Relaxed surfaces of LiSnN (P63mc)

Miller indices refer to the conventional cell with roughly a = 3.2 Å, c = 9.3 Å. A slab's termination, or an adsorbate's site, needn't be the most stable one. Unless it was free, the lattice is the bulk crystal's, which may come from another functional.

A (0001) slab (4 Li, 4 N and 4 Sn atoms), relaxed in r2SCAN+rVV10 with the first 6 atoms held:
12
Lattice="3.2355 0 0 -1.6178 2.802 0 0 0 31.4269" pbc="T T F"
Li 1.618 0.934 12.088
N 0 1.868 13.243
Sn 0 0 14.39
Li 0 1.868 17.037
N 1.618 0.934 18.192
Sn 0 0 19.338
Li 0 1.868 7.27
N 1.618 0.934 8.168
Sn 0 0 9.414
Li 1.618 0.934 22.058
N 0 1.868 23.152
Sn 0 0 24.329
